Relaxed structures from a DFT study of As substituting for Si at the Σ5 (310)[001] symmetric tilt grain boundary in diamond-cubic Si

They can include metastable forms and reference structures, such as a clean host or a free molecule. Learned potentials proposed many of the starting structures, and made any amorphous part.

A periodic cell (AsSi143, net moment 0.1 μB), relaxed in r2SCAN:
144
Lattice="5.4442 8.6081 0 -5.4442 8.6081 0 0 0 31.271" pbc="T T T"
Si -0.725 3.415 0.383
Si -0.725 12.023 0.382
Si -2.531 10.472 0.907
Si 2.914 10.472 0.907
Si -1.736 5.458 0.984
Si -1.735 14.066 0.984
Si -0.31 7.237 1.691
Si -0.309 15.844 1.691
Si 1.073 3.014 1.889
Si 1.073 11.622 1.888
Si -1.616 9.026 2.556
Si 3.829 9.026 2.557
Si 2.348 4.767 2.74
Si 2.347 13.375 2.74
Si 1.026 6.515 3.507
Si 1.026 15.122 3.508
Si -0.256 2.075 3.569
Si -0.257 10.683 3.569
Si -3.01 8.211 4.317
Si 2.435 8.21 4.317
Si -1.656 3.839 4.366
Si -1.656 12.447 4.366
Si -0.316 5.598 5.212
Si -0.317 14.205 5.213
Si -4.347 9.884 5.288
Si 1.098 9.884 5.286
Si -1.674 7.317 6.071
Si 3.77 7.316 6.072
Si -3.004 11.626 6.112
Si 2.439 11.626 6.112
Si 1.06 4.749 6.929
Si 1.06 13.355 6.93
Si -0.289 9.01 6.968
Si 5.153 9.011 6.97
Si -3.029 6.453 7.812
Si 2.413 6.454 7.815
Si -1.634 10.757 7.813
Si 3.807 10.758 7.814
Si -0.293 3.898 8.656
Si -4.385 8.156 8.695
Si 1.059 8.16 8.697
Si -0.29 12.502 8.661
Si -3.006 9.886 9.51
Si 2.438 9.889 9.517
Si -1.677 5.59 9.557
Si -1.672 14.197 9.559
Si 1.096 3.02 10.331
Si 1.098 11.634 10.342
Si -0.316 7.307 10.412
Si -0.314 15.919 10.415
Si 2.418 4.7 11.306
Si -1.66 9.062 11.255
Si 3.791 9.067 11.258
Si 2.435 13.306 11.316
Si -0.268 2.237 12.046
Si 1.02 6.398 12.124
Si -0.253 10.808 12.055
Si 1.017 14.996 12.123
Si -3.09 8.134 12.884
Si 2.356 8.137 12.882
Si -1.578 12.512 13.026
Si -1.619 3.885 13.078
Si -4.421 9.853 13.716
Si 1.087 9.891 13.738
Si -0.318 5.676 13.936
Si -0.31 14.287 13.957
Si -1.754 7.443 14.655
Si 3.699 7.451 14.651
As -2.534 11.035 14.728
Si 2.914 11.049 14.726
Si -0.657 9.43 15.267
Si 4.708 9.494 15.258
Si 0.72 5.214 16.012
Si 0.727 13.793 16.028
Si 2.532 6.744 16.548
Si -2.917 6.734 16.553
Si 1.741 11.753 16.621
Si 1.687 3.172 16.654
Si 0.309 1.345 17.333
Si 0.327 9.975 17.348
Si -1.072 5.59 17.531
Si -1.069 14.2 17.526
Si -3.824 8.176 18.203
Si 1.621 8.179 18.204
Si -2.344 3.833 18.378
Si -2.333 12.44 18.374
Si -1.021 2.085 19.149
Si 0.259 6.521 19.21
Si -1.025 10.687 19.151
Si 0.259 15.128 19.212
Si 1.656 4.755 19.997
Si -2.433 8.992 19.961
Si 3.018 8.993 19.959
Si 1.66 13.367 20.005
Si 0.321 2.999 20.851
Si -1.094 7.319 20.929
Si 4.353 7.32 20.931
Si 0.32 11.609 20.85
Si 3.01 5.575 21.745
Si -3.768 9.888 21.714
Si 1.678 9.889 21.709
Si -2.437 5.578 21.752
Si -1.057 3.849 22.568
Si -5.151 8.193 22.612
Si 0.294 8.194 22.608
Si -1.056 12.455 22.568
Si 1.638 6.445 23.449
Si -3.805 6.447 23.455
Si -2.411 10.751 23.454
Si 3.032 10.752 23.453
Si 0.293 4.7 24.297
Si -1.056 9.046 24.338
Si 4.386 9.046 24.339
Si 0.292 13.309 24.297
Si 1.677 3.007 25.196
Si -2.436 7.316 25.156
Si 3.006 7.315 25.153
Si 1.677 11.615 25.196
Si -1.093 5.574 25.98
Si -1.095 14.182 25.98
Si 0.319 1.288 26.055
Si 0.319 9.896 26.055
Si -3.785 8.139 26.901
Si 1.659 8.137 26.9
Si -2.432 3.901 26.95
Si -2.432 12.509 26.951
Si 0.26 6.374 27.698
Si 0.26 14.983 27.697
Si -1.023 2.206 27.76
Si -1.022 10.814 27.759
Si -2.345 9.067 28.528
Si 3.1 9.066 28.527
Si 1.62 4.718 28.711
Si 1.62 13.327 28.711
Si -1.069 7.315 29.379
Si 4.375 7.315 29.379
Si 0.312 2.93 29.576
Si 0.313 11.538 29.575
Si -3.705 9.76 30.284
Si 1.74 9.76 30.283
Si -2.91 6.166 30.36
Si 2.534 6.166 30.36
Si -4.715 7.718 30.884
Si 0.729 7.718 30.884

A periodic cell (Si144), relaxed in r2SCAN:
144
Lattice="5.4442 8.6081 0 -5.4442 8.6081 0 0 0 31.271" pbc="T T T"
Si -0.728 3.428 0.384
Si -0.729 12.036 0.384
Si -2.534 10.484 0.908
Si 2.911 10.484 0.908
Si -1.739 5.47 0.985
Si -1.739 14.079 0.985
Si -0.31 7.247 1.692
Si -0.31 15.855 1.692
Si 1.07 3.026 1.889
Si 1.07 11.634 1.889
Si -1.617 9.036 2.557
Si 3.827 9.037 2.557
Si 2.346 4.777 2.742
Si 2.346 13.385 2.742
Si 1.024 6.523 3.51
Si 1.024 15.132 3.51
Si -0.256 2.084 3.571
Si -0.256 10.692 3.571
Si -3.008 8.218 4.319
Si 2.436 8.218 4.319
Si -1.656 3.847 4.367
Si -1.656 12.455 4.367
Si -0.316 5.604 5.214
Si -0.316 14.212 5.214
Si -4.347 9.89 5.289
Si 1.098 9.89 5.289
Si -1.674 7.323 6.074
Si 3.77 7.323 6.074
Si -3.002 11.632 6.113
Si 2.442 11.632 6.114
Si 1.06 4.753 6.931
Si 1.06 13.361 6.931
Si -0.288 9.016 6.972
Si 5.156 9.016 6.972
Si -3.029 6.457 7.817
Si 2.416 6.457 7.817
Si -1.635 10.761 7.817
Si 3.81 10.761 7.817
Si -0.288 3.898 8.662
Si -4.385 8.161 8.702
Si 1.06 8.161 8.702
Si -0.288 12.506 8.662
Si -3.003 9.89 9.52
Si 2.442 9.89 9.52
Si -1.674 5.591 9.559
Si -1.674 14.199 9.559
Si 1.097 3.024 10.345
Si 1.098 11.632 10.345
Si -0.316 7.31 10.419
Si -0.316 15.918 10.419
Si 2.436 4.696 11.315
Si -1.656 9.067 11.266
Si 3.788 9.067 11.267
Si 2.436 13.304 11.315
Si -0.257 2.223 12.063
Si 1.024 6.391 12.124
Si -0.257 10.83 12.063
Si 1.024 14.999 12.124
Si -3.098 8.137 12.892
Si 2.346 8.137 12.892
Si -1.618 3.878 13.077
Si -1.618 12.486 13.077
Si -4.374 9.888 13.744
Si 1.07 9.888 13.745
Si -0.311 5.667 13.941
Si -0.311 14.275 13.941
Si -1.739 7.444 14.649
Si 3.706 7.444 14.648
Si -2.534 11.038 14.725
Si 2.91 11.038 14.725
Si -0.729 9.486 15.25
Si 4.715 9.487 15.249
Si 0.725 5.183 16.02
Si 0.725 13.791 16.02
Si -2.914 6.735 16.544
Si 2.53 6.735 16.544
Si 1.735 3.14 16.621
Si 1.735 11.748 16.621
Si 0.307 1.363 17.328
Si 0.307 9.971 17.328
Si -1.074 5.585 17.525
Si -1.074 14.193 17.525
Si -3.83 8.182 18.193
Si 1.614 8.182 18.193
Si -2.35 3.834 18.377
Si -2.35 12.442 18.377
Si -1.028 2.087 19.145
Si -1.028 10.695 19.145
Si 0.253 6.527 19.206
Si 0.253 15.135 19.206
Si 1.653 4.763 20.003
Si -2.439 9 19.954
Si 3.005 9 19.954
Si 1.653 13.371 20.003
Si 0.313 3.007 20.85
Si 0.313 11.614 20.85
Si -1.101 7.328 20.924
Si 4.343 7.328 20.924
Si -2.445 5.587 21.749
Si 2.999 5.587 21.749
Si -3.774 9.896 21.71
Si 1.67 9.896 21.71
Si -1.063 3.858 22.567
Si -5.16 8.203 22.608
Si 0.285 8.203 22.608
Si -1.063 12.466 22.567
Si -3.813 6.458 23.452
Si 1.631 6.458 23.452
Si -2.419 10.762 23.452
Si 3.025 10.762 23.452
Si 0.285 4.712 24.297
Si -1.063 9.058 24.338
Si 4.381 9.058 24.338
Si 0.285 13.321 24.297
Si 1.671 3.019 25.195
Si -2.445 7.328 25.156
Si 2.999 7.328 25.156
Si 1.671 11.628 25.195
Si -1.101 5.587 25.98
Si -1.101 14.195 25.98
Si 0.313 1.301 26.055
Si 0.313 9.909 26.055
Si -3.791 8.152 26.902
Si 1.653 8.152 26.902
Si -2.439 3.915 26.95
Si -2.439 12.523 26.95
Si 0.253 6.388 27.699
Si 0.253 14.997 27.699
Si -1.028 2.22 27.759
Si -1.028 10.828 27.759
Si -2.35 9.081 28.528
Si 3.095 9.081 28.528
Si 1.614 4.733 28.712
Si 1.614 13.341 28.712
Si -1.073 7.33 29.38
Si 4.371 7.33 29.38
Si 0.307 2.944 29.577
Si 0.307 11.552 29.577
Si -3.709 9.775 30.284
Si 1.735 9.775 30.284
Si -2.914 6.18 30.361
Si 2.53 6.18 30.361
Si -4.719 7.732 30.885
Si 0.725 7.732 30.885
